Relaxed structures: amorphous Si86Ca14 oxynitride with 17% N

A learned potential made each cell by melting and quenching, and DFT then relaxed it at 0 K.

A cell of the glass, with its volume free (Ca5N10O52Si31), relaxed in r2SCAN+rVV10:
98
Lattice="11.0756 0 0 0 11.0756 0 0 0 11.0756" pbc="T T T"
O 3.378 5.552 0.119
Si 0.089 5.491 0.279
O 2.967 1.188 0.449
O 3.749 8.004 0.588
Si 4.568 9.333 0.954
O 1.203 4.643 1.134
O 10.896 0.185 1.172
O 8.125 4.237 1.228
Si 7.684 8.909 1.211
O 6.126 9.188 1.283
Ca 1.343 2.316 1.404
O 7.43 1.757 1.497
Si 2.795 4.963 1.541
O 10.25 6.036 1.571
O 3.332 3.479 1.731
O 10.573 8.677 1.68
Ca 4.653 1.736 1.859
O 8.5 10.187 1.865
O 8.146 7.594 2.047
Si 10.113 10.191 2.126
Si 9.737 7.381 2.246
O 3.891 10.171 2.177
Si 7.989 3.078 2.356
N 2.8 6.034 2.872
O 9.443 2.781 2.986
O 6.928 3.414 3.5
Si 4.246 6.563 3.507
O 5.273 5.336 3.647
N 4.825 8.052 3.623
N 0.798 1.816 3.691
Si 4.246 9.566 3.681
N 10.433 10.342 3.816
O 10.039 7.513 3.879
O 4.485 2.647 3.968
Si 10.654 2.938 4.094
O 5.306 10.772 4.131
Si 5.509 3.843 4.245
Ca 1.093 6.148 4.426
O 10.966 4.401 4.543
O 2.903 9.836 4.556
Si 0.16 0.582 4.668
Si 10.364 8.882 4.763
Ca 2.867 1.64 5.192
O 0.779 8.4 5.315
O 10.101 1.88 5.402
Si 5.856 0.072 5.597
O 6.467 1.549 5.686
Si 1.828 9.631 5.777
N 1.026 11.068 5.931
N 5.671 4.104 5.955
O 9.399 9.108 6.035
O 6.989 10.103 6.036
N 4.102 6.672 6.374
O 4.504 0.092 6.533
Si 6.561 2.842 6.679
O 8.172 3.066 6.798
Si 9.39 2.011 6.924
O 2.431 2.79 6.872
Si 8.365 10.052 6.874
Si 4.92 5.329 6.971
O 8.924 0.484 7.137
N 2.611 9.101 7.199
Si 3.783 7.796 7.555
Si 3.873 10.223 7.708
O 3.849 4.664 8.032
O 6.209 5.695 7.96
O 4.897 8.985 8.014
O 5.997 2.433 8.139
O 10.343 2.591 8.08
Si 2.783 3.451 8.247
O 8.078 9.422 8.315
O 3.325 0.191 8.789
O 1.41 3.816 9.082
O 3.234 7.301 9.096
Ca 0.949 8.436 9.328
O 3.645 2.615 9.378
Si 0.022 3.078 9.439
Si 5.223 2.781 9.521
Si 6.371 5.568 9.554
N 10.277 10.118 9.723
Si 8.639 9.882 9.77
O 7.934 5.437 9.972
O 5.706 4.194 10.113
O 8.169 2.702 10.194
O 7.814 0.123 10.342
O 0.317 1.671 10.283
O 5.569 6.77 10.28
Si 3.1 0.087 10.405
O 0.554 6.68 10.447
N 10.3 4.198 10.518
Si 3.959 6.873 10.52
O 1.635 10.375 10.467
Si 0.148 0.045 10.599
O 5.745 1.711 10.662
Si 8.616 4.183 10.748
O 4.409 10.257 10.73
O 8.161 8.684 10.764
Si 7.352 1.517 10.94

A cell of the glass, with its volume free (Ca5N12O53Si33), relaxed in r2SCAN+rVV10:
103
Lattice="11.0664 0 0 0 11.0664 0 0 0 11.0664" pbc="T T T"
N 1.016 4.046 0.024
O 0.631 10.197 0.172
O 4.551 9.942 0.264
O 5.459 2.598 0.352
O 8.023 2.703 0.513
Si 6.699 3.613 0.702
Si 1.152 7.509 0.718
Si 4.199 8.398 0.664
O 2.572 8.236 0.762
N 2.955 1.651 0.874
Si 10.645 0.071 0.966
N 9.916 4.812 1.131
Si 4.455 2.114 1.516
Si 0.522 4.751 1.536
O 1.409 6.12 1.489
O 10.834 7.918 1.475
O 0.432 1.199 1.744
O 9.905 10.247 2.115
Si 2 1.039 2.232
O 4.379 8.42 2.283
O 5.128 0.936 2.41
O 6.852 3.78 2.366
O 2.311 10.474 2.357
O 4.339 3.424 2.475
O 8.472 8.111 2.544
Si 10.017 8.711 2.585
O 6.512 9.88 2.854
O 0.679 3.984 2.97
Si 3.218 9.317 3.061
Ca 9.066 3.797 3.22
Si 5.573 3.9 3.389
Si 5.457 10.903 3.518
Si 7.396 8.777 3.606
N 2.354 1.858 3.654
O 5.48 5.449 3.817
O 2.265 8.256 3.792
Si 1.912 3.423 3.968
O 2.91 4.786 4.006
O 4.125 10.16 4.106
N 10.655 8.632 4.185
O 8.037 1.9 4.253
O 6.564 7.68 4.415
O 8.081 5.445 4.546
O 5.774 2.98 4.705
Si 6.631 6.092 4.744
O 8.225 9.629 4.7
Si 1.08 7.991 4.829
O 5.905 0.437 4.936
O 10.175 0.272 5.074
Si 9.756 9.779 5.148
O 1.239 6.429 5.287
Si 9.235 1.613 5.401
Si 6.728 1.758 5.447
N 10.039 3.081 5.462
Si 2.412 5.276 5.483
N 1.708 3.69 5.737
Ca 3.71 1.432 5.789
O 1.211 8.859 6.198
O 6.241 5.814 6.327
Si 0.249 3.24 6.53
O 3.585 5.799 6.483
N 8.06 1.228 6.573
Ca 8.704 4.904 6.651
O 9.725 9.26 6.713
O 5.85 2.005 6.96
O 2.431 0.443 7.155
Si 4.962 6.08 7.322
O 10.952 4.655 7.393
Si 0.111 8.845 7.387
O 0.279 1.901 7.496
O 10.99 7.279 7.838
O 5.163 7.625 7.781
Si 7.281 2.153 7.879
O 7.679 3.685 7.977
Si 1.176 0.644 8.077
Ca 7.893 10.292 8.211
Si 0.254 5.823 8.476
N 0.407 10.085 8.498
O 5.005 5.307 8.742
O 1.765 5.54 8.988
O 5.477 9.785 8.956
N 7.618 1.22 9.244
Si 5.836 8.175 9.171
O 7.44 8.069 9.293
O 2.973 3.176 9.488
O 2.795 9.612 9.534
O 4.102 0.886 9.609
O 1.479 1.063 9.647
O 10.195 5.549 9.648
Si 4.215 10.382 9.802
O 9.829 2.924 9.881
Si 1.207 9.501 9.904
Si 2.842 1.731 10.22
Si 2.356 4.517 10.151
O 0.793 7.9 10.215
Si 8.671 1.837 10.357
Si 5.08 5.668 10.369
N 5.034 7.445 10.555
Si 10.397 4.198 10.668
O 3.598 5.215 10.936
O 9.51 0.605 11.046
Ca 8.337 6.579 11.01
N 6.505 5.117 11.063

A cell of the glass, with its volume free (Ca5N10O52Si31), relaxed in r2SCAN+rVV10:
98
Lattice="11.0779 0 0 0 11.0779 0 0 0 11.0779" pbc="T T T"
Si 8.328 3.122 0.051
Si 9.456 5.897 0.114
N 4.996 6.068 0.227
Si 3.905 4.73 0.311
O 8.415 4.699 0.328
O 7.951 9.666 0.375
O 2.452 5.36 0.506
N 0.023 5.651 0.53
O 9.697 2.392 0.568
O 8.754 7.202 0.686
O 4.335 11.019 0.709
Si 10.1 0.847 0.789
O 7.195 2.601 1.199
O 0.541 0.76 1.292
O 4.17 3.754 1.567
Si 1.297 5.588 1.626
O 4.3 8.424 1.646
Si 5.106 7.006 1.696
Si 3.83 9.972 1.737
Si 8.209 9.947 1.93
O 9.192 0.174 1.969
O 6.604 7.296 2.134
Si 8.228 7.107 2.239
O 1.671 7.034 2.28
N 2.184 9.95 2.337
O 6.735 10.317 2.492
Si 1.362 0.388 2.631
O 1.345 4.339 2.693
Si 6.958 2.809 2.784
O 4.387 6.059 2.835
O 2.273 1.725 2.918
N 8.778 8.648 2.885
Si 4.527 4.458 2.993
N 8.891 5.82 2.974
Si 1.688 8.411 3.111
O 6.057 4.069 3.197
Si 2.07 3.193 3.605
O 4.512 10.434 3.617
O 8.291 3.211 3.747
O 0.258 8.425 3.838
Si 6.149 10.962 3.819
N 6.645 1.504 3.878
O 0.459 0.176 3.957
O 3.52 3.798 4.066
Si 9.77 8.491 4.247
Si 8.766 4.837 4.263
O 2.849 8.376 4.262
O 9.336 1.156 4.783
O 10.213 4.309 4.808
Si 7.976 1.978 4.948
Si 3.574 9.687 4.853
O 1.282 2.89 5.009
Si 10.496 0.134 5.196
O 6.658 10.355 5.223
O 9.755 9.771 5.264
O 9.364 7.392 5.381
O 6.711 7.766 5.441
N 7.759 5.161 5.56
O 2.633 10.748 5.692
Si 0.172 3.809 5.881
Si 7.923 6.754 5.917
Si 6.139 9.101 6.164
N 4.471 9.279 6.229
O 1.049 5.105 6.35
O 7.789 2.333 6.468
O 11.045 0.259 6.711
Ca 1.867 1.607 6.978
O 10.895 2.906 7.142
Si 3.293 10.146 7.227
O 3.127 3.941 7.602
Si 1.986 5.13 7.648
O 7.977 6.861 7.56
Ca 10.85 9.128 7.564
Ca 7.333 4.215 7.701
O 2.707 6.552 7.674
O 6.682 9.163 7.662
O 3.695 0.408 8.007
N 2.123 9.214 7.957
Ca 9.167 1.527 8.131
O 5.507 2.867 8.239
Si 7.66 8.15 8.528
Si 4.46 3.975 8.593
O 5.208 5.472 8.648
Si 2.548 7.812 8.714
O 1.154 4.881 9.025
N 8.999 9.025 8.987
O 7.507 0.244 9.414
O 4.006 7.788 9.469
Ca 5.356 0.868 9.593
O 8.103 2.943 9.564
O 9.907 6.094 9.592
Si 5.231 6.742 9.739
O 1.257 7.39 9.675
O 6.644 7.501 9.653
Si 0.442 5.999 9.961
Si 8.528 10.246 10.037
O 3.894 3.765 10.103
O 9.905 0.072 10.439

A cell of the glass, with its volume free (Ca5N10O50Si30), relaxed in r2SCAN+rVV10:
95
Lattice="11.0644 0 0 0 11.0644 0 0 0 11.0644" pbc="T T T"
O 3.369 9.154 0.066
Si 4.751 1.894 0.259
Si 1.059 4.716 0.648
Si 4.837 8.587 0.574
N 3.765 0.615 0.745
O 8.704 3.401 0.887
O 9.671 7.543 0.881
O 5.877 9.728 0.904
Si 0.205 7.72 1.046
O 0.699 6.159 1.33
O 5.187 2.763 1.565
O 1.216 3.675 1.94
O 4.492 7.734 1.928
Si 3.609 0.327 2.432
Si 8.719 3.031 2.448
O 0.543 8.395 2.489
O 9.511 1.62 2.554
O 0.415 10.96 2.706
O 2.654 1.552 2.915
Si 5.675 2.201 2.994
N 2.944 9.868 2.951
O 5.077 0.692 3.15
O 7.266 2.491 3.092
Si 1.684 2.789 3.248
Si 3.723 8.326 3.19
Si 1.229 9.666 3.309
O 9.099 4.274 3.397
Si 10.562 0.929 3.544
Ca 10.322 6.339 3.659
O 2.597 7.181 3.661
O 0.42 2.169 4.06
O 5.196 3.098 4.259
O 2.516 3.654 4.339
O 9.286 8.526 4.329
N 4.568 8.089 4.698
O 9.813 0.106 4.779
O 4.318 5.423 4.755
Si 3.964 3.876 4.995
Si 3.477 6.777 4.995
N 0.891 9.52 4.952
Ca 7.561 4.001 5.062
Si 10.313 9.585 5.17
O 0.174 5.983 5.53
Si 8.213 8.408 5.645
O 7.86 6.797 5.7
N 6.941 9.485 5.662
Si 5.364 9.073 5.798
O 2.647 6.647 6.359
O 8.344 2.585 6.629
O 4.113 3.449 6.551
O 6.131 5.02 6.712
N 9.489 9.158 6.668
Ca 8.157 0.285 6.753
Si 1.049 6.424 6.766
N 4.304 9.689 6.88
Ca 2.01 9.754 7.074
Si 7.335 6.12 7.154
O 8.573 5.056 7.318
O 0.714 7.928 7.317
Si 5.124 4.129 7.655
O 10.6 3.368 7.825
Si 8.982 3.532 7.769
O 5.587 0.798 7.866
Si 10.402 8.522 8.045
O 0.993 5.516 8.107
N 6.67 7.24 8.072
Si 4.875 10.449 8.242
O 6.123 3.146 8.459
O 4.153 4.868 8.73
O 0.115 9.886 8.672
Si 0.538 4.144 8.827
O 7.929 0.889 8.864
Si 6.528 1.638 8.932
O 1.931 3.318 8.943
N 9.786 7.458 9.077
O 5.98 9.628 9.115
O 3.537 10.831 9.127
O 8.6 3.433 9.357
Si 6.358 8.029 9.447
Si 3.154 4.048 9.721
O 4.008 2.843 10.304
Si 0.159 10.021 10.345
O 6.081 1.406 10.51
N 10.95 4.3 10.476
Si 8.959 7.236 10.46
O 5.202 7.507 10.461
O 7.646 8.213 10.463
Si 9.197 4.225 10.638
O 1.438 11.002 10.624
O 8.495 5.675 10.693
Si 3.008 10.649 10.676
O 2.488 4.892 10.94
O 0.776 8.562 10.886
Ca 7.678 10.548 10.876
O 9.857 10.421 10.98

A cell of the glass, with its volume free (Ca5N10O50Si30), relaxed in r2SCAN+rVV10:
95
Lattice="10.8908 0 0 0 10.8908 0 0 0 10.8908" pbc="T T T"
Si 9.803 4.92 0.226
Si 7.165 6.214 0.314
O 3.755 0.559 0.378
Si 8.46 8.76 0.598
Si 3.171 2.034 0.775
O 10.072 8.539 0.78
O 3.636 6.882 0.873
Si 0.445 7.5 0.931
O 10.741 5.968 1.031
O 6.428 5.039 1.085
O 4.353 3.008 1.226
O 7.692 7.463 1.223
Ca 3.539 9.107 1.155
Ca 6.707 2.798 1.258
O 9.147 3.905 1.372
O 8.016 9.87 1.71
O 1.996 1.87 1.9
Ca 4.395 5.114 1.978
N 1.263 7.91 2.347
O 0.305 3.655 2.944
Si 9.596 3.728 2.929
O 5.708 9.537 3.001
Si 1.584 2.716 3.191
Si 7.298 9.877 3.156
O 9.971 0.125 3.495
O 8.774 2.467 3.475
O 2.841 3.688 3.587
Si 2.227 7.536 3.645
O 3.492 8.609 3.604
O 7.367 0.467 3.788
O 3.076 6.132 3.823
O 6.38 4.601 3.901
O 9.072 4.901 3.897
Ca 10.614 9.086 3.909
N 3.657 0.407 3.953
Si 4.489 9.806 4.051
Si 8.883 1.007 4.195
O 8.006 8.89 4.318
O 1.264 1.797 4.462
Si 2.922 4.809 4.773
Si 7.765 5.074 4.84
Si 2.205 0.599 4.993
O 5.53 2.188 5.078
O 1.361 7.669 5.064
Si 5.735 3.784 5.228
Si 4.582 0.927 5.35
O 8.118 6.554 5.356
N 1.384 10.165 5.421
O 4.297 4.481 5.568
O 5.907 7.822 5.603
Si 7.517 8 5.644
O 1.622 4.876 5.675
N 5.156 10.223 5.673
O 9.018 1.083 5.809
N 7.125 4.143 6.133
O 3.216 1.324 6.198
Si 1.877 8.806 6.214
O 3.43 8.336 6.378
Si 4.967 8.765 6.575
O 10.328 4.462 7.142
O 8.04 8.532 7.088
Si 1.035 4.847 7.202
Si 8.945 0.911 7.418
O 1.334 8.828 7.745
Si 6.737 4.241 7.826
O 1.101 6.338 7.839
O 7.398 0.961 7.856
O 6.055 5.739 7.923
O 9.545 10.387 7.958
O 9.826 2.06 8.138
O 5.393 8.357 8.072
Ca 3.464 2.24 8.243
N 1.856 3.787 8.154
N 5.671 3.037 8.272
Si 9.727 3.652 8.431
Si 8.901 8.981 8.435
O 8.17 4.051 8.604
Si 0.747 7.652 8.695
O 10.034 7.86 8.707
O 4.902 0.488 8.791
Si 5.345 6.896 8.814
Si 6.258 1.57 8.865
O 3.772 6.582 9.125
Si 1.49 3.84 9.765
N 10.628 4.035 9.903
O 8.178 9.111 9.907
O 6.21 6.933 10.143
O 2.283 2.486 10.342
N 1.409 7.564 10.311
Si 5.205 0.114 10.439
Si 2.815 6.505 10.443
N 6.47 1.256 10.531
O 8.549 5.712 10.493
O 2.249 4.987 10.667
O 5.261 9.487 10.846

A cell of the glass, with its volume free (Ca5N12O53Si33), relaxed in r2SCAN+rVV10:
103
Lattice="11.6689 0 0 0 11.6689 0 0 0 11.6689" pbc="T T T"
O 0.443 0.83 0.081
O 10.294 5.607 0.202
O 8.286 7.44 0.151
O 7.642 10.91 0.195
Si 11.417 4.437 0.489
N 7.652 4.707 0.515
N 4.638 0.267 0.711
Si 8.797 5.99 0.663
Si 10.843 11.642 0.75
Si 5.704 1.588 1.032
O 1.129 4.93 1.014
N 9.509 0.949 1.23
O 2.249 10.491 1.474
Si 8.019 0.018 1.56
O 10.867 3.339 1.678
O 11.297 10.507 1.786
Si 3.502 11.524 1.835
O 5.07 2.812 1.992
O 6.855 0.974 2.083
Si 9.728 2.337 2.277
Si 7.647 4.6 2.284
N 8.741 5.972 2.397
O 2.748 1.184 2.463
O 8.396 3.179 2.579
Si 1.047 10.269 2.554
O 8.45 10.782 2.824
Ca 1.411 4.278 3.025
O 9.557 8.501 3.138
O 11.294 6.534 3.245
O 1.082 8.799 3.206
O 4.06 10.662 3.195
Si 5.125 3.817 3.284
N 6.377 4.907 3.276
Si 9.703 6.893 3.376
O 3.689 4.591 3.541
O 1.056 11.382 3.75
O 10.071 1.711 3.759
Si 1.97 1.066 3.889
Si 8.747 9.672 3.893
O 2.05 6.462 4.041
Si 0.788 7.436 3.992
O 1.363 2.445 4.347
O 5.821 0.379 4.501
O 7.304 9.123 4.569
Si 4.376 11.295 4.628
O 5.279 2.933 4.718
Si 3.374 5.729 4.806
Ca 6.635 6.65 4.872
O 3.172 0.699 4.996
O 4.554 6.748 5.023
O 9.297 6.792 4.992
O 7.807 1.913 5.246
Si 9.432 2.052 5.216
Si 6.219 1.752 5.256
O 0.101 7.774 5.449
O 9.75 3.617 5.533
N 9.267 10.155 5.487
O 2.783 4.867 5.988
Si 10.467 7.097 6.139
Si 7.695 9.642 6.118
N 4.635 10.46 6.093
Ca 2.709 2.766 6.278
N 10.146 1.096 6.466
Si 10.253 11.067 6.573
O 0.186 10.708 6.749
O 5.659 1.415 6.819
O 10.806 5.664 6.755
Si 9.777 4.432 6.939
O 7.171 10.965 6.932
O 7.12 8.379 6.96
Si 5.643 11.482 7.087
O 1.046 1.909 7.344
O 8.248 4.897 7.294
O 9.83 7.999 7.301
Si 4.026 9.758 7.511
Si 11.184 1.922 7.65
O 2.456 9.746 7.684
O 4.624 8.342 7.932
O 6.19 6.279 8.038
N 10.411 3.429 8.097
Si 0.982 10.198 8.079
O 9.691 10.493 8.051
Si 6.159 7.903 8.263
Si 10.189 8.99 8.535
O 4.897 10.919 8.468
Si 7.404 5.37 8.616
O 0.13 8.963 8.693
N 10.811 1.392 9.308
O 1.125 11.245 9.322
O 6.859 4.184 9.547
O 8.38 6.317 9.501
Si 10.377 3.02 9.738
N 6.684 8.493 9.734
O 9.445 8.631 9.877
Si 0.025 0.312 10.234
Si 8.111 7.778 10.242
Ca 8.509 0.642 10.327
O 8.909 2.964 10.434
O 11.454 3.651 10.728
Ca 5.649 10.375 10.936
O 10.485 11.005 10.914
Si 7.372 3.501 10.972
N 6.585 2.089 11.335
